Relaxed point defects in AgAl3As2Se2 (P-4m2)

Each is one defect in a periodic cell, named by the atoms that it adds and removes. Nearby atoms may have rearranged, and its site needn't be the most stable one. Unless it was free, the lattice is the bulk crystal's, which may come from another functional.

One interstitial As atom (Ag8Al24As17Se16, charge +1), loosely relaxed in r2SCAN:
65
Lattice="7.9779 7.9779 0 -7.9779 7.9779 0 0 0 11.9621" pbc="T T T"
Ag -0.054 11.909 0.043
Ag 3.953 11.953 0.02
Ag -0.035 0.083 1.158
Se -1.988 3.989 1.717
Se 1.98 3.989 1.748
Se -2 8 1.691
Se -2.035 11.994 1.724
Se 1.988 11.999 1.742
Se 1.919 8 1.751
Se 5.594 8.004 1.819
Se -5.613 8.003 2.007
Al -2.02 2.031 3.142
Al -1.949 6.008 3.077
Al 2.01 5.999 3.113
Al 5.963 5.989 3.131
Al -1.952 9.987 3.091
Al 2.01 10 3.121
Al 2.072 2.08 3.228
Al -5.906 5.937 3.222
As 0.005 2.012 4.518
As 0.021 6.007 4.522
As 3.988 5.985 4.545
As 0.023 9.994 4.535
As 0.006 13.975 4.513
As -3.89 5.958 4.568
As -3.894 10.017 4.578
As 3.982 10.012 4.562
Al 0.025 4.008 5.932
Al -7.951 7.992 5.919
Al -3.909 7.982 5.932
Al 3.972 7.993 5.933
Al -3.947 3.997 6
Al 0.022 7.997 5.953
Al -3.935 11.996 5.971
Al 0.046 11.992 5.956
As 2.026 4.041 7.338
As -5.934 8 7.293
As 5.99 7.976 7.33
As -1.937 3.99 7.394
As -1.951 7.977 7.409
As 2.003 8.009 7.392
As -1.949 11.973 7.383
As 2.033 12.028 7.394
Al 5.871 6.003 8.722
Al 5.918 9.948 8.722
Al -5.854 9.998 8.665
Al -1.929 5.975 8.811
Al 1.999 6.001 8.785
Al -5.904 6.087 8.792
Al -1.933 9.982 8.798
Al 2.021 10.022 8.78
Se 0.065 2.015 10.021
Se -0.055 13.788 10.049
Se -3.937 10.015 10.15
Se -3.906 5.923 10.182
Se 0.046 5.906 10.215
Se 3.972 5.96 10.181
Se 0.048 9.993 10.197
Se 4.01 10 10.175
As -6.958 7.867 10.831
Ag -4.1 7.975 11.826
Ag 3.671 7.982 11.803
Ag -0.024 3.88 11.949
Ag -0.059 7.95 11.888
Ag 3.912 3.97 11.951

One interstitial As atom (Ag8Al24As17Se16, charge +3), relaxed in r2SCAN:
65
Lattice="7.9779 7.9779 0 -7.9779 7.9779 0 0 0 11.9621" pbc="T T T"
Ag 3.975 3.981 0.007
Ag -0.061 7.935 0.045
Ag -0.07 11.819 0.022
Ag -0.063 4.119 0.184
As -0.002 1.134 1.3
Se -2.062 7.995 1.748
Se -2.125 4.035 1.782
Se 2.045 4.032 1.786
Se 2.016 7.994 1.752
Se -2.013 11.954 1.77
Se 1.95 11.953 1.769
Se -5.906 7.975 1.9
Se 5.9 7.976 1.857
Al -1.995 6.02 3.157
Al 2.009 6.021 3.161
Al -1.975 9.972 3.154
Al 1.982 9.97 3.154
Al -2.058 2.162 3.283
Al 2.055 2.158 3.289
Al -1.971 13.825 3.253
Al 1.994 13.814 3.265
As -0.002 2.029 4.603
As -3.969 5.997 4.593
As 0.006 6.007 4.554
As 3.991 5.999 4.587
As -3.931 9.967 4.615
As 0.005 9.954 4.573
As 3.932 9.966 4.623
As 0.008 13.964 4.628
Al 0.008 0.02 6.021
Al -3.982 3.997 6.007
Al 0.01 4.045 6.014
Al -3.978 7.974 6.036
Al 0.012 7.973 6.009
Al 3.999 7.97 6.038
Al 0.01 11.933 6.01
Al -3.972 11.97 6.002
As -1.987 4.017 7.42
As 2.013 4.019 7.418
As -5.984 7.98 7.443
As -1.974 7.963 7.441
As 2 7.96 7.444
As 6.004 7.973 7.447
As -1.994 11.922 7.406
As 2.011 11.926 7.414
Al -5.892 5.94 8.778
Al 5.932 5.931 8.781
Al -1.973 9.949 8.846
Al -5.892 9.992 8.802
Al 2.032 9.951 8.847
Al 5.95 9.997 8.797
Al -1.974 5.988 8.864
Al 2.023 5.984 8.869
Se 0.017 13.665 10.072
Se 0.028 2.265 10.162
Se -3.975 5.986 10.237
Se 4.021 5.964 10.242
Se 0.03 9.901 10.238
Se -3.96 9.983 10.234
Se 4.021 9.985 10.236
Se 0.022 5.961 10.258
Ag -0.05 15.87 11.095
Ag -4.007 7.985 11.936
Ag 3.848 7.973 11.907
Ag 3.834 11.971 11.936

One interstitial As atom (Ag8Al24As17Se16, charge -1), loosely relaxed in r2SCAN:
65
Lattice="7.9779 7.9779 0 -7.9779 7.9779 0 0 0 11.9621" pbc="T T T"
Ag 0.138 4.243 0.009
Ag -0.06 7.942 0.03
Ag -0.066 12.01 0.02
Ag 0.159 15.703 0.027
Se -1.958 4.018 1.734
Se 6.021 7.945 1.731
Se -2.06 7.974 1.719
Se 2.006 7.971 1.738
Se -2.058 11.969 1.72
Se 2.001 11.974 1.735
Se 2.064 4.026 1.872
Se -5.903 7.939 1.882
Al -1.964 1.991 3.084
Al -1.985 5.984 3.116
Al -1.987 9.97 3.093
Al 2.007 9.974 3.1
Al -1.987 13.96 3.116
Al -5.938 5.951 3.186
Al 2.041 6.01 3.183
Al -5.948 9.975 3.187
As 0.002 1.994 4.544
As 0.004 5.967 4.528
As 0.006 9.972 4.509
As 4.01 9.972 4.503
As 0.002 13.977 4.528
As -3.951 5.969 4.568
As 4.026 5.995 4.568
As -3.947 9.973 4.561
Al -3.972 3.973 5.949
Al -0.008 7.955 5.913
Al 4.008 7.993 5.946
Al -0.006 11.988 5.914
Al 0.003 0.011 5.973
Al 0.005 3.977 5.973
Al -3.983 7.974 5.965
Al -3.984 11.969 5.968
As 1.976 7.961 7.324
As 1.975 11.978 7.327
As -2.006 3.974 7.391
As 2.004 3.972 7.397
As -5.974 7.992 7.394
As -1.973 7.961 7.358
As 5.972 7.995 7.392
As -1.972 11.987 7.357
Al -1.859 9.974 8.728
Al 1.817 9.969 8.698
Al -5.964 5.978 8.778
Al -2.007 5.977 8.792
Al 2.014 5.986 8.779
Al 5.972 5.993 8.794
Al 5.695 9.974 8.79
Al -5.809 9.97 8.854
Se 0.005 6.044 10.128
Se -3.726 9.976 10.113
Se 3.665 9.977 10.099
Se 0.007 13.913 10.13
Se -3.985 5.966 10.189
Se 3.993 6.003 10.19
Se -0.008 9.972 10.216
Se -1.269 1.985 10.851
As 1.143 1.997 10.968
Ag 3.828 3.927 11.87
Ag -4.156 8.046 11.865
Ag 3.983 8.056 11.925
Ag 3.987 11.897 11.93

One interstitial As atom (Ag8Al24As17Se16, charge -3), loosely relaxed in r2SCAN:
65
Lattice="7.9779 7.9779 0 -7.9779 7.9779 0 0 0 11.9621" pbc="T T T"
Ag -0.082 12.31 0.04
Ag 3.802 3.949 0.073
Ag 3.919 11.922 0.068
Ag -0.041 15.196 0.724
As 0.055 1.796 1.016
Se -2.119 4.287 1.797
Se 5.578 7.659 1.832
Se -1.977 8.065 1.796
Se 1.906 8.079 1.799
Se -2.035 11.866 1.769
Se 1.923 11.858 1.795
Se 1.996 4.316 1.861
Se -5.658 7.597 1.857
Al -1.63 1.976 2.756
Al 1.682 1.978 2.795
Al -2.029 6.116 3.216
Al 2.086 6.159 3.245
Al -2.019 9.973 3.225
Al 2.052 9.967 3.239
Al -2.031 13.811 3.195
Al 2.094 13.764 3.247
As -4.143 9.977 4.429
As 4.184 9.972 4.416
As 0.01 2.003 4.646
As 0.017 6.043 4.602
As 0.009 9.98 4.625
As 0.018 13.928 4.574
As -3.948 5.964 4.701
As 4.023 5.982 4.685
Al -3.991 8.045 5.934
Al 4.034 8.051 5.928
Al -4.006 11.906 5.949
Al 0.017 4.005 5.992
Al -7.96 7.979 5.985
Al 0.011 7.997 6.049
Al 4.052 11.887 5.955
Al 0.01 11.974 6.03
As -1.99 4.027 7.401
As 2.029 4.026 7.391
As -5.931 7.953 7.37
As -2.01 8.027 7.438
As 2.042 8.02 7.424
As 5.973 7.955 7.369
As -2.008 11.955 7.421
As 2.039 11.958 7.408
Al -1.931 1.99 8.702
Al 1.977 1.996 8.708
Al -5.937 5.991 8.804
Al -1.991 6.001 8.814
Al 2.047 6.001 8.805
Al 5.985 6.003 8.805
Al -1.981 10.003 8.874
Al 2.031 9.999 8.855
Se 0.013 1.948 9.925
Se 0.021 14.131 10.141
Se -3.965 5.951 10.214
Se 4.012 5.96 10.217
Se 0.031 6.055 10.178
Se -4.015 10.008 10.197
Se 4.056 10.005 10.179
Se 0.031 10.106 10.259
Ag -0.092 4.124 11.898
Ag -3.947 8.011 11.895
Ag 3.76 8.013 11.877
Ag -0.08 8.058 11.936

One interstitial As atom (Ag8Al24As17Se16, charge +2, atomic moments summing to 0.6 μB), loosely relaxed in r2SCAN:
65
Lattice="7.9779 7.9779 0 -7.9779 7.9779 0 0 0 11.9621" pbc="T T T"
Ag -0.046 3.954 0.003
Ag 3.931 4.012 0.026
Ag -0.051 11.991 0.005
Ag 3.937 11.952 0.031
Ag -0.008 0.016 1.444
Se -2.006 3.985 1.72
Se 1.975 3.984 1.742
Se -2.038 7.988 1.652
Se 1.917 7.988 1.74
Se -2.01 11.988 1.719
Se 1.975 11.991 1.74
Se 5.562 7.986 1.759
Se -5.558 7.989 1.963
Al -1.957 6.007 3.069
Al 2.001 5.992 3.11
Al 5.939 5.976 3.126
Al -1.958 9.967 3.07
Al 2 9.986 3.11
Al 5.939 9.997 3.126
Al 2.086 2.093 3.228
Al -5.893 5.905 3.226
As 0.004 1.984 4.498
As 0.011 6 4.513
As 3.977 5.984 4.547
As 0.01 9.97 4.514
As 3.977 9.99 4.547
As 0.004 13.99 4.498
As -3.888 5.964 4.579
As -3.888 10.007 4.582
Al 0.021 3.996 5.912
Al -7.943 7.987 5.94
Al 0.019 7.985 5.948
Al 3.971 7.986 5.942
Al 0.019 11.976 5.909
Al -3.93 3.977 5.977
Al -3.912 7.985 5.957
Al -3.927 11.996 5.977
As 2.02 4.027 7.327
As -5.934 7.984 7.347
As 5.994 7.985 7.337
As 2.016 11.944 7.327
As -1.932 3.99 7.391
As -1.946 7.986 7.413
As 1.999 7.984 7.391
As -1.93 11.983 7.392
Al -5.841 5.953 8.683
Al 5.908 6.018 8.731
Al -5.841 10.015 8.683
Al 5.905 9.955 8.728
Al -1.918 5.983 8.802
Al 2.01 5.985 8.786
Al -1.918 9.989 8.803
Al 2.01 9.984 8.783
Se 0.055 2.053 10.068
Se 0.058 13.913 10.072
Se -3.927 5.899 10.154
Se 0.051 5.931 10.211
Se 3.999 5.951 10.173
Se 0.052 10.031 10.209
Se 3.997 10.02 10.171
Se -3.928 10.066 10.155
As -7.021 7.985 11.039
Ag -4.104 7.98 11.725
Ag 3.602 7.986 11.744
Ag -0.057 7.978 11.887

One interstitial As atom (Ag8Al24As17Se16, charge -2, atomic moments summing to 0.6 μB), loosely relaxed in r2SCAN:
65
Lattice="7.9779 7.9779 0 -7.9779 7.9779 0 0 0 11.9621" pbc="T T T"
Ag -0.089 12.247 0.013
Ag 3.869 3.946 0.054
Ag 3.908 11.938 0.051
Ag -0.054 15.214 0.605
As 0.041 1.801 1.142
Se -2.093 4.23 1.775
Se 2.006 4.27 1.81
Se -5.732 7.63 1.844
Se 5.643 7.669 1.824
Se -1.991 8.047 1.771
Se 1.911 8.057 1.775
Se -2.021 11.885 1.773
Se 1.93 11.87 1.778
Al -1.701 1.969 2.868
Al 1.742 1.994 2.884
Al -2.004 6.097 3.183
Al 2.051 6.13 3.207
Al -2.004 9.963 3.2
Al 2.043 9.961 3.204
Al -2.042 13.811 3.215
Al 2.078 13.768 3.239
As -4.116 9.976 4.44
As 4.156 9.98 4.438
As 0.014 6.044 4.594
As 0.016 9.979 4.606
As 0.013 13.924 4.575
As 0.016 2.004 4.672
As -3.939 5.97 4.654
As 3.989 5.975 4.663
Al -3.995 8.031 5.938
Al 4.035 8.037 5.939
Al -3.925 3.938 5.956
Al 0.021 4.018 5.998
Al -7.961 7.969 5.997
Al 0.01 8.002 6.038
Al -4.017 11.915 5.955
Al 0.01 11.967 6.026
As -1.983 4.031 7.4
As 2.021 4.033 7.404
As -5.942 7.967 7.387
As -2.01 8.024 7.428
As 2.039 8.021 7.417
As 5.979 7.966 7.388
As -2.013 11.965 7.409
As 2.04 11.965 7.401
Al -1.937 2.011 8.731
Al 1.981 2.013 8.737
Al -5.912 5.992 8.803
Al -1.996 6.006 8.813
Al 2.053 6.012 8.813
Al 5.971 5.998 8.809
Al 2.028 10.002 8.845
Al -1.978 10.006 8.856
Se 0.019 2.013 9.998
Se 0.031 14.094 10.129
Se -3.957 5.962 10.227
Se 4.014 5.967 10.231
Se 0.028 6.061 10.174
Se -4.001 10.002 10.193
Se 4.045 10.004 10.182
Se 0.028 10.095 10.243
Ag -0.083 4.101 11.912
Ag -3.98 8.018 11.906
Ag 3.782 8.016 11.887
Ag -0.087 8.059 11.925

One interstitial Ag atom (Ag9Al24As16Se16, charge +1), loosely relaxed in r2SCAN:
65
Lattice="7.9779 7.9779 0 -7.9779 7.9779 0 0 0 11.9621" pbc="T T T"
Ag -0.074 8.027 0.034
Ag -0.082 11.899 0.041
Ag -0.002 1.962 1.531
Se -2.091 3.994 1.761
Se 2.025 3.987 1.75
Se -5.939 7.984 1.75
Se -2.034 7.987 1.756
Se 1.972 7.984 1.756
Se 5.889 7.981 1.755
Se -2.039 11.965 1.76
Se 1.97 11.967 1.753
Al -1.983 6.01 3.148
Al 2.002 6.003 3.145
Al -1.968 9.974 3.138
Al 1.99 9.977 3.135
Al -1.983 13.945 3.148
Al 2.004 13.945 3.146
Al -5.865 9.978 3.211
Al 5.889 9.977 3.217
As 0.011 13.971 4.549
As 0.013 1.997 4.555
As -3.979 5.986 4.558
As 0.011 5.983 4.55
As 3.998 5.987 4.557
As -3.918 9.973 4.61
As 0.013 9.974 4.556
As 3.939 9.972 4.611
Al -3.981 4.006 6.003
Al 0.015 4 5.986
Al -7.965 7.974 5.988
Al -3.967 7.964 6.006
Al 0.015 7.979 5.98
Al 3.998 7.963 6.008
Al -3.97 11.984 6.001
Al 0.016 11.972 5.976
As -1.975 3.99 7.412
As 2.005 3.99 7.414
As -5.974 7.98 7.414
As -1.972 7.976 7.413
As 2.003 7.977 7.413
As 6.004 7.98 7.418
As -1.974 11.971 7.405
As 2.003 11.972 7.411
Al -1.969 1.998 8.827
Al -5.944 5.983 8.818
Al -1.967 5.988 8.819
Al 2.033 5.987 8.821
Al -5.945 9.974 8.824
Al -1.957 9.976 8.819
Al 2.021 9.975 8.823
Al -1.97 13.956 8.817
Se 0.035 1.995 10.224
Se -3.955 5.983 10.201
Se 4.022 5.984 10.203
Se 0.033 6.073 10.19
Se -3.952 9.977 10.196
Se 0.031 9.968 10.203
Se 4.019 9.976 10.201
Se 0.032 13.847 10.181
Ag -0.115 15.775 11.838
Ag 3.957 3.989 11.924
Ag -0.131 4.146 11.869
Ag -4.011 7.98 11.914
Ag 3.858 7.981 11.917
Ag 3.865 11.968 11.922

One interstitial Al atom (Ag8Al25As16Se16, charge +3), loosely relaxed in r2SCAN:
65
Lattice="7.9779 7.9779 0 -7.9779 7.9779 0 0 0 11.9621" pbc="T T T"
Ag 3.905 3.981 0.036
Ag 3.896 11.972 0.035
Ag -0.019 7.974 0.076
Se -2.011 4.028 1.724
Se 1.945 4.022 1.731
Se -2.007 11.925 1.725
Se 1.94 11.934 1.732
Se -5.883 7.976 1.79
Se -2.04 7.976 1.757
Se 2.059 7.977 1.77
Se 5.924 7.975 1.809
Al -7.954 7.973 2.97
Al -1.959 5.993 3.137
Al 2.022 5.986 3.144
Al -1.961 9.959 3.138
Al 2.019 9.968 3.143
Al -2.097 2.161 3.182
Al -5.816 5.824 3.172
Al -5.82 10.132 3.174
Al -2.098 13.791 3.184
As 0.032 1.962 4.509
As 0.03 5.996 4.544
As 0.027 9.955 4.544
As 0.033 13.992 4.51
As -3.907 5.972 4.609
As 3.968 5.973 4.617
As -3.909 9.979 4.608
As 3.967 9.983 4.613
Al -3.96 3.99 6.04
Al 0.029 4.08 6.036
Al -3.944 7.976 6.018
Al 0.026 7.976 6.008
Al 3.999 7.979 6.023
Al 0.028 11.872 6.035
Al -3.96 11.961 6.04
Al -7.955 7.978 6.102
As -1.952 3.969 7.428
As 2.011 3.969 7.425
As -5.934 7.978 7.434
As -1.961 7.978 7.433
As 2.013 7.976 7.433
As 5.987 7.977 7.441
As -1.953 11.983 7.428
As 2.01 11.983 7.425
Al -1.932 5.983 8.84
Al 2.023 5.978 8.84
Al -1.931 9.97 8.843
Al 2.024 9.974 8.84
Al -1.938 1.99 8.858
Al -5.95 5.986 8.851
Al -5.949 9.967 8.854
Al -1.937 13.963 8.857
Se 0.047 1.994 10.245
Se -3.944 5.925 10.197
Se 4.035 5.919 10.202
Se 0.046 6.017 10.23
Se 0.048 9.936 10.232
Se -3.943 10.025 10.201
Se 4.034 10.032 10.205
Se 0.048 13.962 10.243
Ag 3.592 7.974 11.696
Ag -3.74 7.973 11.757
Ag -0.085 4.024 11.91
Ag 7.919 7.977 11.947
Ag -0.086 11.934 11.905

One interstitial Al atom (Ag8Al25As16Se16, charge +2, atomic moments summing to 0.4 μB), relaxed in r2SCAN:
65
Lattice="7.9779 7.9779 0 -7.9779 7.9779 0 0 0 11.9621" pbc="T T T"
Ag 3.92 3.977 0.038
Ag 7.933 7.977 0.015
Ag 3.92 11.974 0.039
Ag -0.038 7.976 0.066
Se -2.01 4.033 1.742
Se 1.95 4.032 1.739
Se 5.833 7.976 1.711
Se -2.01 11.92 1.742
Se 1.95 11.92 1.74
Se -5.839 7.977 1.751
Se -2.04 7.977 1.77
Se 2.023 7.976 1.772
Al 7.969 7.977 2.892
Al -2.087 2.124 3.167
Al 2.133 2.14 3.171
Al -1.963 5.998 3.158
Al 2.007 5.994 3.156
Al -1.962 9.955 3.159
Al 2.007 9.958 3.156
Al -2.087 13.829 3.167
Al 2.132 13.812 3.172
As 0.024 1.989 4.51
As 0.024 13.964 4.51
As -3.924 5.969 4.612
As 0.024 6.018 4.562
As 3.971 5.976 4.61
As 0.024 9.935 4.562
As -3.924 9.983 4.612
As 3.971 9.978 4.61
Al -3.95 3.985 6.047
Al 0.05 4.075 6.009
Al -7.958 7.976 6.026
Al -3.959 7.976 6.023
Al 0.026 7.976 6.021
Al 4.005 7.977 6.027
Al 0.05 11.877 6.009
Al -3.949 11.968 6.046
As -1.935 3.977 7.429
As 2.02 3.986 7.436
As -5.959 7.977 7.426
As -1.968 7.977 7.437
As 2.019 7.976 7.444
As 6.007 7.976 7.429
As -1.935 11.977 7.429
As 2.019 11.967 7.436
Al -1.936 1.991 8.847
Al -5.946 5.983 8.842
Al -1.934 5.979 8.842
Al -5.947 9.97 8.842
Al -1.933 9.975 8.842
Al -1.935 13.963 8.847
Al 2.036 5.979 8.853
Al 2.036 9.974 8.852
Se 0.051 1.987 10.243
Se -3.946 5.93 10.201
Se 4.045 5.934 10.214
Se 0.047 6.01 10.234
Se 0.048 9.943 10.234
Se -3.946 10.021 10.201
Se 4.045 10.018 10.214
Se 0.052 13.966 10.243
Ag -3.78 7.975 11.783
Ag 3.673 7.976 11.761
Ag -0.092 4.01 11.921
Ag -0.092 11.943 11.921

Se in place of one Ag atom (Ag7Al24As16Se17, charge +1), loosely relaxed in r2SCAN:
64
Lattice="7.9779 7.9779 0 -7.9779 7.9779 0 0 0 11.9621" pbc="T T T"
Ag 3.901 3.995 0.013
Ag 3.9 11.969 0.014
Ag -0.068 3.999 0.068
Ag -4.155 7.985 0.117
Ag 4.026 7.982 0.139
Ag -0.074 11.968 0.064
Se -2.019 7.98 1.74
Se 1.957 7.982 1.748
Se -2.042 3.97 1.773
Se 1.969 3.973 1.777
Se -6.089 7.981 1.83
Se 6.047 7.981 1.828
Se -2.044 11.99 1.775
Se 1.966 11.99 1.775
Al -1.976 5.986 3.127
Al 2 5.987 3.132
Al -1.976 9.973 3.128
Al 2 9.977 3.132
Al -1.98 1.98 3.177
Al -5.974 6.004 3.177
Al 5.998 6.003 3.176
Al -5.974 9.958 3.178
As 0.011 2.013 4.598
As -3.961 5.991 4.56
As 0.012 5.988 4.559
As 3.987 5.988 4.558
As -3.961 9.972 4.561
As 0.011 9.975 4.559
As 3.986 9.974 4.558
As 0.011 13.948 4.598
Al -3.978 3.994 5.958
Al 0.017 4.003 5.996
Al -7.967 7.981 5.982
Al -3.934 7.982 5.976
Al 0.013 7.981 5.982
Al 3.968 7.981 5.974
Al -3.977 11.969 5.959
Al 0.018 11.959 5.997
As -1.996 4.021 7.407
As 2.024 4.014 7.417
As -5.948 7.981 7.391
As -1.962 7.98 7.439
As 1.993 7.981 7.433
As 5.978 7.982 7.396
As -1.995 11.943 7.408
As 2.025 11.949 7.418
Al -5.806 5.984 8.759
Al 5.861 5.977 8.755
Al -5.804 9.979 8.758
Al 5.863 9.988 8.756
Al -1.967 5.991 8.852
Al 2.024 5.994 8.852
Al -1.966 9.971 8.851
Al 2.025 9.969 8.852
Se 0.023 2.094 10.059
Se 0.021 13.873 10.06
Se 0.029 5.932 10.238
Se 0.03 10.033 10.238
Se -3.941 6.013 10.26
Se 3.998 6.014 10.26
Se 3.999 9.949 10.259
Se -3.94 9.953 10.258
Se 7.869 7.984 11.215
Ag -0.069 7.983 11.941

As in place of one Ag atom (Ag7Al24As17Se16, charge +2), loosely relaxed in r2SCAN:
64
Lattice="7.9779 7.9779 0 -7.9779 7.9779 0 0 0 11.9621" pbc="T T T"
Ag -4.064 7.985 0.017
Ag -0.071 4.074 0.054
Ag -0.073 11.889 0.053
Se 6.048 7.982 1.558
Se -2.055 4.023 1.729
Se -2.003 7.981 1.722
Se 1.998 7.98 1.741
Se -2.054 11.94 1.73
Se 1.967 3.995 1.757
Se -5.947 7.983 1.837
Se 1.966 11.966 1.758
Al -1.948 2.068 3.106
Al -1.974 6.009 3.127
Al 2.006 5.995 3.13
Al -1.974 9.953 3.128
Al 2.006 9.965 3.129
Al -1.947 13.894 3.107
Al 2.019 2.077 3.2
Al 2.019 13.885 3.199
As 0.014 5.993 4.547
As 4.024 6.006 4.515
As 0.014 9.972 4.546
As 4.024 9.96 4.515
As 0.004 1.996 4.557
As -3.956 5.99 4.57
As -3.956 9.969 4.572
As 0.004 13.964 4.557
Al -3.958 3.982 5.977
Al 0.004 4.003 5.976
Al -3.978 7.979 6.005
Al 0.004 7.983 5.978
Al 3.997 7.983 5.965
Al 7.97 7.981 5.982
Al -3.959 11.981 5.973
Al 0.002 11.959 5.979
As -1.974 3.991 7.426
As 2.001 3.993 7.402
As -5.998 7.983 7.415
As -1.983 7.981 7.42
As 2.004 7.981 7.394
As 5.982 7.982 7.413
As -1.978 11.972 7.427
As 2 11.971 7.404
Al -5.919 5.991 8.813
Al -1.976 5.994 8.835
Al 1.995 5.993 8.814
Al 5.917 5.996 8.812
Al -5.919 9.975 8.813
Al -1.974 9.969 8.836
Al 1.996 9.97 8.813
Al 5.917 9.968 8.812
Se -3.973 6 10.226
Se 0.019 5.976 10.21
Se 3.975 5.968 10.216
Se -3.972 9.966 10.224
Se 0.02 9.986 10.21
Se 3.974 9.997 10.217
Se -0.028 2.029 10.265
Se -0.025 13.937 10.268
Ag -0.034 7.98 11.944
Ag 3.858 7.982 11.903
Ag 3.887 3.976 11.951
As -7.853 7.983 11.951
Ag 3.886 11.99 11.951

As in place of one Ag atom (Ag7Al24As17Se16, charge +1, atomic moments summing to 0.5 μB), relaxed in r2SCAN:
64
Lattice="7.9779 7.9779 0 -7.9779 7.9779 0 0 0 11.9621" pbc="T T T"
As -7.848 7.991 0.465
Se -2.025 4.01 1.714
Se 1.941 3.998 1.731
Se -2.016 7.981 1.713
Se 2.032 7.981 1.721
Se 5.981 7.982 1.75
Se -2.025 11.952 1.713
Se 1.94 11.964 1.73
Se -5.876 7.98 1.939
Al -1.972 5.996 3.11
Al 2.002 5.992 3.112
Al -1.973 9.967 3.11
Al 2.002 9.971 3.112
Al -1.973 2.09 3.154
Al 2.019 2.123 3.226
Al 2.019 13.838 3.226
Al -1.973 13.872 3.154
As 0.013 5.998 4.533
As 3.994 5.986 4.528
As 0.013 9.964 4.533
As 3.995 9.976 4.529
As 0.001 2.014 4.57
As -3.944 5.977 4.565
As -3.944 9.986 4.565
As 0.001 13.949 4.57
Al -0.004 0.004 5.982
Al -3.968 3.984 5.985
Al 0.004 4.022 5.986
Al -3.974 7.982 5.986
Al 0.001 7.981 5.977
Al 3.984 7.981 5.957
Al 0.005 11.941 5.986
Al -3.967 11.979 5.985
As -1.987 4.004 7.409
As 2.005 4.002 7.396
As -5.98 7.981 7.383
As -1.985 7.981 7.416
As 1.997 7.981 7.398
As 5.967 7.981 7.377
As -1.986 11.959 7.41
As 2.005 11.962 7.397
Al -5.977 5.987 8.797
Al -1.98 5.992 8.837
Al 2.001 5.99 8.82
Al 5.98 5.989 8.788
Al -5.977 9.976 8.795
Al -1.98 9.971 8.837
Al 2 9.973 8.82
Al 5.98 9.974 8.786
Se -0.013 1.954 10.157
Se -3.993 5.996 10.203
Se 0.019 5.976 10.218
Se 4.005 5.968 10.191
Se -3.995 9.969 10.201
Se 0.018 9.986 10.218
Se 4.005 9.998 10.191
Se -0.013 14.013 10.159
Ag -0.087 3.92 11.902
Ag 3.893 3.979 11.946
Ag 3.921 7.983 11.883
Ag -0.088 12.044 11.899
Ag 3.894 11.986 11.945
Ag -4.077 7.984 11.955
Ag -0.023 7.98 11.955

Ag in place of one Se atom (Ag9Al24As16Se15, charge +1), relaxed in r2SCAN:
64
Lattice="7.9779 7.9779 0 -7.9779 7.9779 0 0 0 11.9621" pbc="T T T"
Ag 3.779 4.017 0.119
Ag -0.087 12.032 0.086
Ag -3.911 4.028 0.172
Ag -0.06 15.49 0.394
Se -1.812 4.006 1.714
Se 1.782 3.999 1.73
Se -5.916 7.992 1.776
Se -2.011 7.984 1.768
Se 1.938 7.982 1.778
Se 5.827 8.007 1.777
Se -2.072 11.998 1.77
Se 1.986 11.99 1.766
Al -1.98 2.066 3.123
Al 1.992 2.056 3.133
Al -1.963 5.958 3.122
Al 1.985 5.96 3.132
Al -1.982 9.983 3.137
Al 1.996 9.983 3.143
Al -5.952 5.994 3.165
Al 5.962 6.014 3.16
As 0.005 1.994 4.568
As -3.955 5.995 4.573
As 0.009 6.013 4.584
As 3.977 5.998 4.58
As -3.983 9.996 4.552
As 0.005 9.997 4.565
As 3.999 10 4.551
As 0.006 13.986 4.553
Al 0.012 0.013 5.985
Al -3.991 4 5.986
Al 0.017 4.002 5.967
Al -3.935 8.008 5.978
Al 0.01 8.007 5.998
Al 3.964 8.014 5.981
Al -3.963 11.976 5.983
Al 0.008 11.994 5.978
As -1.977 4.032 7.403
As 2.01 4.03 7.408
As -5.957 8.004 7.431
As 5.986 7.997 7.432
As -1.976 11.972 7.422
As 1.996 11.979 7.42
As -1.969 8.017 7.453
As 1.996 8.019 7.451
Al -2.051 2.063 8.829
Al -5.876 5.983 8.814
Al -1.969 6.011 8.841
Al 2.018 6.016 8.84
Al 5.923 5.979 8.816
Al -5.86 10.043 8.83
Al -1.947 10.005 8.874
Al 2.013 10.009 8.87
Ag 0.039 0.661 9.703
Ag 0.058 3.251 10.23
Se -3.944 5.964 10.245
Se 3.992 5.978 10.249
Se 0.024 13.996 10.191
Se 0.025 5.857 10.273
Se -3.934 10.031 10.263
Se 0.035 10.016 10.289
Se 4.001 10.053 10.262
Ag -3.994 7.988 11.935
Ag -0.082 7.952 11.948
Ag 3.797 8.025 11.916

Ag in place of one Se atom (Ag9Al24As16Se15, charge -1), relaxed in r2SCAN:
64
Lattice="7.9779 7.9779 0 -7.9779 7.9779 0 0 0 11.9621" pbc="T T T"
Ag -0.046 12.154 0
Ag -3.909 4.004 0.104
Ag 3.854 4.017 0.096
Ag -0.045 15.146 0.554
Se -1.812 3.997 1.665
Se 1.827 4.002 1.707
Se -1.987 7.971 1.75
Se 1.994 12.005 1.749
Se -5.887 7.98 1.768
Se 1.924 7.968 1.765
Se 5.824 7.989 1.759
Se -2.008 12.016 1.758
Al -1.961 2.061 3.095
Al 1.993 2.059 3.122
Al -1.955 5.938 3.103
Al 1.98 5.949 3.133
Al -1.973 9.981 3.108
Al 2.002 9.983 3.115
Al -5.943 5.999 3.175
Al 5.959 6.023 3.173
As -3.969 9.999 4.516
As 0.011 9.997 4.535
As 4.008 10.003 4.508
As 0.008 1.994 4.553
As -3.935 5.982 4.553
As 0.003 5.97 4.586
As 3.969 5.993 4.572
As 0.007 14.027 4.561
Al 0.003 12.011 5.945
Al 0.012 0.046 6.046
Al -3.955 3.99 5.979
Al 0.008 3.969 6.029
Al 3.975 3.991 5.983
Al -3.968 8.006 5.955
Al 0.005 7.991 5.96
Al 4.012 8.023 5.967
As 2.023 3.944 7.438
As -1.973 8.014 7.404
As 1.993 8.013 7.391
As -5.92 8.092 7.422
As -1.98 11.994 7.38
As 1.991 11.996 7.369
As -2.005 3.937 7.45
As 5.963 8.101 7.455
Al -5.864 6.047 8.725
Al 5.929 6.045 8.742
Al -1.964 5.981 8.775
Al 2.018 5.983 8.769
Al -1.94 10.014 8.828
Al 1.92 10.014 8.811
Al 2.028 2.053 9.133
Al -2.053 2.064 9.187
Ag -0.007 0.761 10.141
Se 0.041 14.08 10.1
Se 0.032 5.882 10.207
Se -3.943 5.964 10.184
Se 4 5.971 10.188
Se -3.79 10.035 10.285
Se 3.762 10.033 10.279
Se -0.001 10.052 10.26
Ag -0.032 3.303 10.436
Ag -3.968 7.974 11.895
Ag -0.078 7.951 11.883
Ag 3.81 7.974 11.898
